Relaxed structures: Fm-3m MgO(100) on Fd-3m C(100)

4 cells of MgO(100) on 5 of C(100), with [01-1] along [01-3]; the film is strained by −4.9% and −4.9% in the plane and +3.1% along its normal. The learned potential PET-MAD placed the film on the substrate, for up to three pairs of terminations. DFT then relaxed up to 6 Å on each side of the interface, with the rest of the substrate held and the rest of the film rigid, and the same atoms of each slab alone.

The interface (80 C, 10 H, 36 Mg and 36 O atoms), relaxed in r2SCAN+rVV10:
162
Lattice="2.5165 5.0329 0 -5.0329 2.5165 0 0 0 48" pbc="T T F"
H -0.246 1.26 6.979
H -2.762 3.776 6.979
H -0.246 3.776 6.979
H -2.762 6.292 6.979
H -0.246 6.293 6.979
H -1.362 1.256 7.744
H -3.878 3.772 7.744
H -1.362 3.772 7.744
H 1.154 3.772 7.744
H -1.362 6.288 7.744
C -2.368 1.259 7.996
C 0.148 1.259 7.996
C -2.368 3.776 7.996
C 0.148 3.776 7.996
C -2.368 6.292 7.996
C -2.522 2.517 8.831
C -0.005 2.517 8.831
C -2.522 5.034 8.831
C -0.005 5.033 8.831
C 2.511 5.034 8.831
C -3.776 2.517 9.73
C -1.26 2.517 9.73
C 1.256 2.517 9.73
C -1.26 5.033 9.73
C 1.256 5.033 9.73
C -1.258 1.258 10.613
C -3.774 3.774 10.613
C -1.258 3.775 10.613
C 1.259 3.775 10.613
C -1.258 6.291 10.613
C -2.517 1.258 11.501
C 0 1.258 11.501
C -2.517 3.774 11.501
C 0 3.774 11.501
C -2.517 6.291 11.501
C 0 0 12.387
C -2.517 2.517 12.387
C 0 2.517 12.387
C -2.517 5.033 12.387
C 0 5.033 12.387
C -3.775 2.517 13.277
C -1.258 2.517 13.277
C 1.258 2.517 13.277
C -1.258 5.033 13.277
C 1.258 5.033 13.277
C -1.258 1.258 14.166
C -3.775 3.775 14.166
C -1.258 3.775 14.166
C 1.258 3.775 14.166
C -1.258 6.291 14.166
C -2.516 1.258 15.056
C 0 1.258 15.056
C -2.517 3.775 15.056
C 0 3.775 15.056
C -2.517 6.291 15.056
C 0 0 15.946
C -2.517 2.517 15.946
C 0 2.517 15.946
C -2.517 5.033 15.946
C 0 5.033 15.946
C -3.775 2.517 16.835
C -1.258 2.517 16.835
C 1.258 2.517 16.835
C -1.258 5.033 16.835
C 1.258 5.033 16.835
C -1.253 1.249 17.73
C -3.778 3.783 17.734
C -1.253 3.771 17.719
C 1.26 3.776 17.728
C -1.259 6.295 17.708
C 0.003 3.744 18.631
C -2.512 3.786 18.587
C -2.515 6.33 18.612
C -0.006 6.26 18.581
C -0.001 1.26 18.673
C -2.518 2.482 19.407
C -0.015 4.969 19.488
C -2.492 5.112 19.454
C -5.016 2.541 19.579
C -0.011 2.501 19.597
C -3.7 2.5 20.41
C -1.361 2.49 20.424
C -1.264 5.047 20.379
C 1.186 5.011 20.472
C -3.72 5.087 20.474
C -3.196 3.782 21.078
C -1.801 3.777 21.071
C -0.907 6.271 21.195
C -1.782 1.255 21.299
C 1.355 3.803 21.286
O -1.388 1.339 22.698
Mg 1.666 4.396 23.369
Mg -0.964 5.751 23.449
Mg 0.425 1.999 23.625
Mg -2.161 3.292 23.604
O -4.026 2.617 23.744
O -0.268 3.882 23.713
O -2.771 5.113 23.823
O 0.329 1.97 25.827
Mg -4.044 2.597 25.807
O -2.134 3.201 25.844
Mg -0.253 3.882 25.805
Mg -2.772 5.135 25.838
O 1.617 4.521 25.908
O -0.859 5.764 25.882
Mg -1.522 1.34 26.085
O -2.779 5.119 28.045
O -1.518 1.352 28.101
Mg 0.377 1.982 28.072
O -4.034 2.611 28.067
Mg -2.152 3.246 28.066
O -0.264 3.862 28.069
Mg 1.629 4.483 28.061
Mg -0.901 5.749 28.064
Mg -1.52 1.349 30.24
O 0.367 1.978 30.24
Mg -4.036 2.607 30.24
O -2.149 3.236 30.24
Mg -0.262 3.865 30.24
O 1.626 4.494 30.24
Mg -2.778 5.123 30.24
O -0.891 5.753 30.24
O -1.52 1.349 32.398
Mg 0.367 1.978 32.398
O -4.036 2.607 32.398
Mg -2.149 3.236 32.398
O -0.262 3.865 32.398
Mg 1.626 4.494 32.398
O -2.778 5.123 32.398
Mg -0.891 5.753 32.398
Mg -1.52 1.349 34.556
O 0.367 1.978 34.556
Mg -4.036 2.607 34.556
O -2.149 3.236 34.556
Mg -0.262 3.865 34.556
O 1.626 4.494 34.556
Mg -2.778 5.123 34.556
O -0.891 5.753 34.556
O -1.521 1.349 36.696
Mg 0.367 1.978 36.718
O -4.037 2.607 36.696
Mg -2.15 3.236 36.718
O -0.263 3.865 36.696
Mg 1.625 4.494 36.718
O -2.779 5.123 36.696
Mg -0.891 5.753 36.718
Mg -1.521 1.349 38.87
O 0.366 1.978 38.85
Mg -4.037 2.607 38.87
O -2.15 3.236 38.85
Mg -0.263 3.865 38.87
O 1.624 4.494 38.85
Mg -2.779 5.123 38.87
O -0.892 5.753 38.85
O -1.521 1.349 41.03
Mg 0.367 1.978 41.024
O -4.037 2.607 41.03
Mg -2.15 3.236 41.024
O -0.263 3.865 41.03
Mg 1.625 4.495 41.024
O -2.779 5.124 41.03
Mg -0.892 5.753 41.024

The strained slab of Fm-3m MgO(100) alone (36 Mg and 36 O atoms), relaxed in r2SCAN+rVV10:
72
Lattice="2.5165 5.0329 0 -5.0329 2.5165 0 0 0 30.72" pbc="T T F"
O -1.531 1.34 6.671
Mg 0.356 1.969 6.706
O -4.047 2.598 6.671
Mg -2.16 3.227 6.706
O -0.273 3.856 6.671
Mg 1.615 4.485 6.706
O -2.789 5.114 6.671
Mg -0.902 5.743 6.706
Mg -1.531 1.34 8.859
O 0.356 1.969 8.865
Mg -4.047 2.598 8.859
O -2.16 3.227 8.865
Mg -0.273 3.856 8.859
O 1.615 4.485 8.865
Mg -2.789 5.114 8.859
O -0.902 5.743 8.865
O -1.531 1.34 11.033
Mg 0.356 1.969 11.032
O -4.047 2.598 11.033
Mg -2.16 3.227 11.032
O -0.273 3.856 11.033
Mg 1.615 4.485 11.032
O -2.789 5.114 11.033
Mg -0.902 5.743 11.032
Mg -1.531 1.34 13.202
O 0.357 1.969 13.202
Mg -4.047 2.598 13.202
O -2.16 3.227 13.202
Mg -0.273 3.856 13.202
O 1.615 4.485 13.202
Mg -2.789 5.114 13.202
O -0.902 5.743 13.202
O -1.531 1.34 15.36
Mg 0.357 1.969 15.36
O -4.047 2.598 15.36
Mg -2.16 3.227 15.36
O -0.273 3.856 15.36
Mg 1.615 4.485 15.36
O -2.789 5.114 15.36
Mg -0.902 5.743 15.36
Mg -1.531 1.34 17.518
O 0.357 1.969 17.518
Mg -4.047 2.598 17.518
O -2.16 3.227 17.518
Mg -0.273 3.856 17.518
O 1.615 4.485 17.518
Mg -2.789 5.114 17.518
O -0.902 5.743 17.518
O -1.532 1.34 19.658
Mg 0.356 1.969 19.68
O -4.048 2.598 19.658
Mg -2.16 3.227 19.68
O -0.273 3.856 19.658
Mg 1.614 4.485 19.68
O -2.79 5.114 19.658
Mg -0.902 5.743 19.68
Mg -1.532 1.34 21.832
O 0.355 1.969 21.812
Mg -4.048 2.598 21.832
O -2.161 3.227 21.812
Mg -0.273 3.856 21.832
O 1.613 4.485 21.812
Mg -2.79 5.114 21.832
O -0.903 5.743 21.812
O -1.532 1.34 23.991
Mg 0.356 1.969 23.986
O -4.048 2.598 23.991
Mg -2.161 3.227 23.986
O -0.274 3.856 23.991
Mg 1.614 4.485 23.986
O -2.79 5.114 23.991
Mg -0.902 5.744 23.986
